Relaxed structures: CaZnSb2

In CaZnSb2, one Zn atom in 8 was replaced by Al, Ga or Ag. All runs used one cell of 32 atoms, in which the atoms and the lattice relaxed.

CaZnSb2 (C2/m), relaxed in r2SCAN (our DFT code):
{"group": "C2/m", "cell": {"a": 6.106, "b": 6.11, "c": 11.501, "beta": 105.37}, "sites": [["Ca", "4i", 0.1126, 0, 0.2258], ["Sb", "4e", 0.25, 0.25, 0], ["Sb", "4i", 0.1725, 0.5, 0.3456], ["Zn", "4h", 0, 0.2497, 0.5]]}

CaZnSb2 (C2/m), relaxed in PBEsol (our DFT code):
{"group": "C2/m", "cell": {"a": 6.069, "b": 6.07, "c": 11.08, "beta": 105.84}, "sites": [["Ca", "4i", 0.1162, 0, 0.233], ["Sb", "4e", 0.25, 0.25, 0], ["Sb", "4i", 0.1683, 0.5, 0.3377], ["Zn", "4h", 0, 0.2495, 0.5]]}

CaZnSb2 (C2/m), relaxed in r2SCAN+D3(BJ)-ATM (our DFT code):
{"group": "C2/m", "cell": {"a": 6.084, "b": 6.078, "c": 11.352, "beta": 105.48}, "sites": [["Ca", "4i", 0.1136, 0, 0.2279], ["Sb", "4e", 0.25, 0.25, 0], ["Sb", "4i", 0.1708, 0.5, 0.3435], ["Zn", "4h", 0, 0.2493, 0.5]]}

Al substituting for Zn in CaZnSb2 (C2/m), 1 in 8, relaxed in r2SCAN (our DFT code):
32
Lattice="-8.6854 -0.0001 -0.0082 0.0001 8.6854 0.0082 2.1614 2.1614 -11.0338" pbc="T T T"
Sb -6.525 4.33 -11.019
Sb -4.353 6.503 -11.023
Sb -0.009 6.504 -11.031
Ca -6.528 2.14 -8.568
Ca -2.181 2.137 -8.588
Ca -6.529 6.523 -8.557
Ca -2.18 6.526 -8.575
Sb -4.338 4.333 -7.193
Sb -0.017 4.333 -7.194
Sb -4.357 8.68 -7.231
Sb -0.003 8.68 -7.23
Zn -2.179 8.683 -5.551
Zn -4.385 2.123 -5.517
Zn 0.038 2.124 -5.517
Zn -6.522 4.34 -5.483
Al -2.176 4.338 -5.517
Zn -4.386 6.547 -5.517
Zn 0.038 6.546 -5.517
Zn -6.523 8.685 -5.517
Sb -6.519 2.164 -3.804
Sb -2.171 2.179 -3.84
Sb -6.519 6.519 -3.803
Sb -2.172 6.499 -3.841
Ca -4.364 4.342 -2.459
Ca -4.361 8.69 -2.477
Ca 0.021 8.689 -2.466
Ca 0.024 4.343 -2.445
Sb -6.516 0.001 -0.005
Sb -4.343 2.17 -0.003
Sb -4.342 6.514 -0.01
Sb -0.001 6.516 0.005
Sb -2.168 8.686 -0.015

Al substituting for Zn in CaZnSb2 (C2/m), 1 in 8, relaxed in PBEsol (our DFT code):
32
Lattice="-8.6259 -0.0038 -0.0093 0.0038 8.6259 0.0093 2.1457 2.1457 -10.6005" pbc="T T T"
Sb -6.48 4.296 -10.585
Sb -4.323 6.456 -10.587
Sb -0.006 6.458 -10.593
Sb 2.148 8.616 -10.588
Ca -2.169 2.116 -8.173
Ca -2.165 6.483 -8.155
Ca -6.481 2.124 -8.145
Ca -6.48 6.471 -8.128
Sb -4.307 4.299 -7.011
Sb -0.018 4.299 -7.018
Sb -4.319 8.62 -7.015
Sb -0.006 8.621 -7.021
Zn -4.341 2.121 -5.295
Zn 0.024 2.121 -5.3
Zn -6.48 4.303 -5.291
Al -2.158 4.303 -5.3
Zn -4.34 6.486 -5.3
Zn 0.025 6.487 -5.305
Zn -6.479 8.625 -5.3
Zn -2.157 8.626 -5.31
Sb -6.475 2.152 -3.579
Sb -2.153 2.164 -3.583
Sb -6.474 6.464 -3.586
Sb -2.153 6.453 -3.59
Ca -4.325 8.626 -2.473
Ca 0.022 8.627 -2.455
Ca -4.337 4.311 -2.446
Ca 0.03 4.315 -2.428
Sb -6.471 -0.002 -0.012
Sb -4.312 2.152 -0.008
Sb -4.31 6.469 -0.014
Sb -2.15 8.626 -0.015

Al substituting for Zn in CaZnSb2 (C2/m), 1 in 8, relaxed in vdW-DF2 (VASP):
32
Lattice="-9.0311 0.0003 -0.0135 -0.0003 9.0311 0.0135 2.2409 2.2409 -11.4285" pbc="T T T"
Sb -6.781 4.502 -11.394
Sb -4.542 6.745 -11.41
Sb -0.025 6.742 -11.415
Sb -6.779 9.028 -11.424
Ca -2.281 2.216 -8.96
Ca -6.799 2.221 -8.915
Ca -6.802 6.776 -8.889
Ca -2.279 6.783 -8.929
Sb -0.006 9.026 -7.551
Sb -4.486 4.495 -7.47
Sb -0.049 4.496 -7.479
Sb -4.54 9.025 -7.541
Zn -2.265 9.029 -5.753
Zn -4.579 2.184 -5.704
Zn 0.058 2.183 -5.714
Zn -6.788 4.506 -5.676
Al -2.262 4.503 -5.714
Zn -4.578 6.819 -5.714
Zn 0.057 6.82 -5.724
Zn -6.789 9.03 -5.714
Sb -2.254 6.727 -3.959
Sb -6.785 2.247 -3.878
Sb -2.255 2.29 -3.949
Sb -6.784 6.781 -3.888
Ca -4.542 4.52 -2.499
Ca 0.025 4.522 -2.468
Ca -4.535 9.043 -2.54
Ca 0.02 9.039 -2.513
Sb -4.502 2.266 -0.013
Sb -4.504 6.782 -0.019
Sb -6.787 9.019 -0.005
Sb -2.261 9.022 -0.034

Al substituting for Zn in CaZnSb2 (C2/m), 1 in 8, relaxed in HSE06 (our DFT code):
32
Lattice="-8.6959 0.0318 -0.0052 -0.0318 8.6959 0.0052 2.1599 2.1599 -11.0355" pbc="T T T"
Sb -6.535 4.365 -11.015
Sb -4.38 6.522 -11.023
Ca -6.536 2.175 -8.584
Ca -2.185 2.155 -8.609
Ca -6.557 6.562 -8.575
Ca -2.202 6.55 -8.593
Sb -4.388 8.714 -7.25
Sb -0.028 8.699 -7.253
Sb -0.038 4.345 -7.21
Sb -4.343 4.361 -7.208
Zn -2.208 8.702 -5.555
Zn -4.402 2.147 -5.516
Zn 0.028 2.131 -5.518
Zn -6.542 4.367 -5.481
Al -2.19 4.35 -5.518
Zn -4.417 6.577 -5.518
Zn 0.013 6.562 -5.52
Zn -6.558 8.718 -5.518
Sb -6.539 2.188 -3.782
Sb -2.185 2.198 -3.825
Sb -6.554 6.548 -3.785
Sb -2.201 6.503 -3.828
Ca -4.402 8.716 -2.461
Ca -0.015 8.696 -2.451
Ca 0.005 4.345 -2.426
Ca -4.391 4.361 -2.442
Sb -4.348 2.195 -0.002
Sb -2.195 4.348 0.002
Sb -4.362 6.54 -0.013
Sb -8.712 6.561 -0.001
Sb -6.561 8.712 0.001
Sb -2.205 8.695 -0.02

Ga substituting for Zn in CaZnSb2 (C2/m), 1 in 8, relaxed in r2SCAN (our DFT code):
32
Lattice="-8.6884 0.0049 -0.0113 -0.0049 8.6884 0.0113 2.1571 2.1571 -11.0223" pbc="T T T"
Sb -4.358 2.162 -11.024
Sb -6.534 4.338 -11.009
Sb -2.19 4.33 -11.022
Ca -6.536 2.138 -8.564
Ca -2.19 2.149 -8.56
Ca -6.538 6.526 -8.552
Ca -2.192 6.509 -8.556
Sb -4.374 4.332 -7.184
Sb 0.009 4.33 -7.181
Sb -4.37 8.679 -7.236
Sb -0.013 8.677 -7.232
Zn -4.397 2.111 -5.513
Zn 0.048 2.109 -5.511
Zn -6.527 4.346 -5.475
Ga -2.182 4.339 -5.511
Zn -4.401 6.558 -5.511
Zn 0.046 6.554 -5.509
Zn -6.533 8.69 -5.511
Zn -2.189 8.684 -5.547
Sb -2.173 2.149 -3.841
Sb -6.52 2.17 -3.79
Sb -6.522 6.527 -3.787
Sb -2.175 6.531 -3.839
Ca -4.352 4.349 -2.467
Ca 0.008 4.347 -2.462
Ca -4.369 8.695 -2.47
Ca 0.019 8.693 -2.459
Sb -6.523 4.35 -0.002
Sb -2.173 4.347 -0.001
Sb -4.35 6.523 0.002
Sb -0.005 6.516 0.002
Sb -2.181 8.691 -0.013

Ga substituting for Zn in CaZnSb2 (C2/m), 1 in 8, relaxed in PBEsol (our DFT code):
32
Lattice="-8.6389 0.0006 -0.0123 -0.0006 8.6389 0.0123 2.1441 2.1441 -10.568" pbc="T T T"
Sb -4.338 2.145 -10.575
Sb -6.496 4.308 -10.551
Sb -4.339 6.464 -10.567
Sb -0.019 6.464 -10.563
Ca -6.495 2.118 -8.12
Ca -2.18 2.134 -8.126
Ca -6.496 6.488 -8.105
Ca -2.179 6.47 -8.111
Sb -4.347 4.302 -6.991
Sb 0.006 4.301 -6.998
Sb -4.332 8.628 -7.008
Sb -0.019 8.628 -7.011
Zn -4.357 2.11 -5.281
Zn 0.034 2.11 -5.284
Zn -6.494 4.314 -5.276
Ga -2.164 4.308 -5.284
Zn -4.359 6.503 -5.284
Zn 0.034 6.501 -5.287
Zn -6.495 8.64 -5.284
Zn -2.17 8.638 -5.292
Sb -2.157 2.138 -3.57
Sb -6.484 2.163 -3.557
Sb -6.484 6.476 -3.56
Sb -2.157 6.491 -3.577
Ca -4.326 4.323 -2.457
Ca -4.343 8.64 -2.463
Ca 0.01 4.324 -2.442
Ca 0.026 8.639 -2.448
Sb -4.32 2.163 -0.005
Sb -4.32 6.483 -0.001
Sb -0.001 6.482 0.007
Sb -2.164 8.64 -0.017

Ga substituting for Zn in CaZnSb2 (C2/m), 1 in 8, relaxed in vdW-DF2 (VASP):
32
Lattice="-9.0418 -0.0013 0.0019 0.0013 9.0418 -0.0019 2.2637 2.2637 -11.445" pbc="T T T"
Sb -4.506 2.28 -11.439
Sb -2.27 4.513 -11.439
Sb 2.244 4.513 -11.43
Sb -4.505 6.8 -11.438
Ca -6.776 2.229 -8.895
Ca -2.252 2.243 -8.904
Ca -6.775 6.813 -8.89
Ca -2.252 6.802 -8.899
Sb 0.003 9.045 -7.552
Sb -4.546 4.521 -7.519
Sb 0.029 4.521 -7.524
Sb -4.517 9.045 -7.544
Zn -4.549 2.235 -5.717
Zn 0.031 2.233 -5.722
Zn -6.779 4.518 -5.714
Ga -2.257 4.52 -5.722
Zn -4.548 6.811 -5.722
Zn 0.029 6.813 -5.728
Zn -6.779 9.042 -5.722
Zn -2.255 9.043 -5.731
Sb -2.257 2.235 -3.921
Sb -6.782 2.261 -3.893
Sb -6.781 6.781 -3.901
Sb -2.257 6.809 -3.925
Ca -4.549 9.039 -2.555
Ca -4.538 4.515 -2.546
Ca 0.021 4.515 -2.541
Ca 0.034 9.039 -2.55
Sb -2.25 0.02 -0.015
Sb -2.249 4.534 -0.006
Sb -4.537 6.769 -0.007
Sb -0.016 6.769 -0.006

Ga substituting for Zn in CaZnSb2 (C2/m), 1 in 8, relaxed in HSE06 (our DFT code):
32
Lattice="-8.6991 -0.001 -0.0029 0.001 8.6991 0.0029 2.172 2.172 -11.0378" pbc="T T T"
Sb -4.349 2.174 -11.034
Sb -6.53 4.346 -11.022
Sb -2.179 4.343 -11.034
Sb -4.352 6.522 -11.036
Ca -6.527 2.153 -8.573
Ca -2.174 2.162 -8.575
Ca -6.526 6.542 -8.566
Ca -2.174 6.533 -8.573
Sb -4.352 8.702 -7.26
Sb 0.008 8.702 -7.26
Sb -4.358 4.35 -7.215
Sb 0.015 4.351 -7.212
Zn -2.173 8.694 -5.55
Zn -4.397 2.133 -5.52
Zn 0.04 2.132 -5.519
Zn -6.522 4.345 -5.487
Ga -2.174 4.346 -5.519
Zn -4.395 6.567 -5.519
Zn 0.039 6.569 -5.518
Zn -6.523 8.695 -5.519
Sb -6.53 2.164 -3.777
Sb -2.179 2.157 -3.826
Sb -6.53 6.524 -3.778
Sb -2.178 6.53 -3.823
Ca -4.361 4.346 -2.464
Ca 0.01 4.346 -2.463
Ca -4.37 8.698 -2.472
Ca 0.019 8.699 -2.464
Sb -2.171 4.351 -0.003
Sb -4.35 6.524 -0.002
Sb -0.002 6.521 -0.003
Sb -2.174 8.702 -0.016

Ag substituting for Zn in CaZnSb2 (C2/m), 1 in 8, relaxed in r2SCAN (our DFT code):
32
Lattice="-8.6111 0.0018 0.001 -0.0018 8.6111 -0.001 2.1535 2.1535 -11.1524" pbc="T T T"
Sb -4.302 2.155 -11.15
Sb -2.154 4.308 -11.151
Sb -0.001 2.153 -11.139
Sb -2.154 8.611 -11.144
Ca -6.46 2.136 -8.575
Ca -2.149 2.172 -8.554
Ca -2.151 6.443 -8.559
Ca -6.458 6.481 -8.58
Sb -4.348 4.309 -7.394
Sb 0.043 4.31 -7.389
Sb -4.28 8.61 -7.249
Sb -0.028 8.61 -7.236
Zn -6.456 4.311 -5.668
Zn -4.23 2.228 -5.582
Zn -0.078 2.231 -5.576
Ag -2.156 4.309 -5.576
Zn -4.233 6.386 -5.576
Zn -0.075 6.383 -5.57
Zn -6.456 8.609 -5.576
Zn -2.157 8.609 -5.484
Sb -6.456 2.182 -3.916
Sb -6.457 6.433 -3.904
Sb -2.156 2.111 -3.764
Sb -2.156 6.502 -3.758
Ca -4.289 4.305 -2.593
Ca -0.019 4.302 -2.599
Ca -4.328 8.611 -2.573
Ca 0.017 8.614 -2.578
Sb 0 2.155 -0.014
Sb -6.458 4.307 -0.008
Sb -2.154 4.307 -0.001
Sb -0.002 6.456 -0.002

Ag substituting for Zn in CaZnSb2 (C2/m), 1 in 8, relaxed in PBEsol (VASP):
32
Lattice="-8.5848 -0.002 0.0049 0.002 8.5848 -0.0049 2.1531 2.1531 -10.6942" pbc="T T T"
Sb 0.046 6.444 -10.69
Sb -6.427 8.553 -10.689
Sb -2.137 8.626 -10.692
Sb -0.027 10.734 -10.692
Ca -6.433 2.118 -8.162
Ca -2.141 6.437 -8.168
Ca -2.141 2.158 -8.125
Ca -6.431 6.472 -8.119
Sb -4.318 4.294 -7.183
Sb 0.029 4.295 -7.18
Sb -4.258 8.585 -7.018
Sb -0.027 8.585 -7.018
Zn -6.434 4.294 -5.445
Zn -4.208 2.232 -5.347
Zn -0.078 2.231 -5.347
Ag -2.147 4.3 -5.347
Zn -4.207 6.36 -5.347
Zn -0.079 6.362 -5.347
Zn -6.435 8.588 -5.347
Zn -2.141 8.587 -5.249
Sb -6.432 2.18 -3.676
Sb -6.432 6.412 -3.676
Sb -2.142 2.124 -3.515
Sb -2.141 6.471 -3.512
Ca -0.005 4.294 -2.569
Ca -4.319 8.585 -2.575
Ca -4.284 4.294 -2.526
Ca 0.035 8.587 -2.533
Sb -4.291 2.107 -0.005
Sb -8.581 2.18 -0.002
Sb -6.473 4.29 -0.002
Sb -6.4 8.58 -0.005

Ag substituting for Zn in CaZnSb2 (C2/m), 1 in 8, relaxed in vdW-DF2 (VASP):
32
Lattice="-8.9738 0.0021 0.0027 -0.0021 8.9738 -0.0027 2.2463 2.2463 -11.4805" pbc="T T T"
Sb 0.042 2.27 -11.46
Sb -2.266 4.512 -11.476
Sb -2.268 8.934 -11.465
Sb 2.224 8.99 -11.48
Ca -6.73 6.763 -8.877
Ca -6.726 2.212 -8.829
Ca -2.239 2.259 -8.83
Ca -2.238 6.715 -8.802
Sb -4.533 4.487 -7.683
Sb 0.046 4.485 -7.673
Sb -4.459 8.969 -7.507
Sb -0.03 8.969 -7.503
Zn -6.722 4.493 -5.845
Zn -4.39 2.339 -5.743
Zn -0.092 2.338 -5.74
Ag -2.25 4.496 -5.74
Zn -4.391 6.637 -5.74
Zn -0.093 6.636 -5.737
Zn -6.729 8.975 -5.74
Zn -2.247 8.969 -5.636
Sb -6.722 2.276 -3.978
Sb -6.722 6.705 -3.973
Sb -2.239 2.2 -3.807
Sb -2.241 6.779 -3.797
Ca -4.469 4.485 -2.679
Ca -0.012 4.485 -2.65
Ca 0.034 8.972 -2.651
Ca -4.516 8.976 -2.604
Sb -6.744 0.022 0
Sb -0.024 2.205 -0.02
Sb -6.688 4.515 -0.015
Sb -2.266 4.512 -0.004

Ag substituting for Zn in CaZnSb2 (C2/m), 1 in 8, relaxed in r2SCAN+D3(BJ)-ATM (our DFT code):
32
Lattice="-8.5743 0.0035 0.0009 -0.0035 8.5743 -0.0009 2.1438 2.1438 -11.0136" pbc="T T T"
Sb -0.002 2.144 -11.002
Sb -2.146 8.575 -11.005
Ca -6.432 2.125 -8.454
Ca -6.431 6.457 -8.458
Ca -2.142 2.162 -8.436
Ca -2.144 6.417 -8.441
Sb -4.33 4.291 -7.323
Sb 0.041 4.29 -7.318
Sb -4.264 8.575 -7.174
Sb -0.029 8.573 -7.17
Zn -6.429 4.291 -5.598
Zn -4.214 2.221 -5.509
Zn -0.075 2.219 -5.507
Ag -2.147 4.29 -5.507
Zn -4.215 6.359 -5.507
Zn -0.077 6.358 -5.504
Zn -6.432 8.576 -5.507
Zn -2.148 8.573 -5.416
Sb -6.429 2.173 -3.843
Sb -6.431 6.408 -3.84
Sb -2.146 2.103 -3.695
Sb -2.147 6.473 -3.69
Ca -4.274 4.288 -2.573
Ca -0.018 4.286 -2.578
Ca -4.314 8.575 -2.556
Ca 0.018 8.576 -2.559
Sb -6.429 0.002 0.001
Sb -4.289 2.146 0
Sb 0 2.145 -0.012
Sb -6.432 4.29 -0.009
Sb -2.146 4.289 0
Sb -0.002 6.429 -0.001
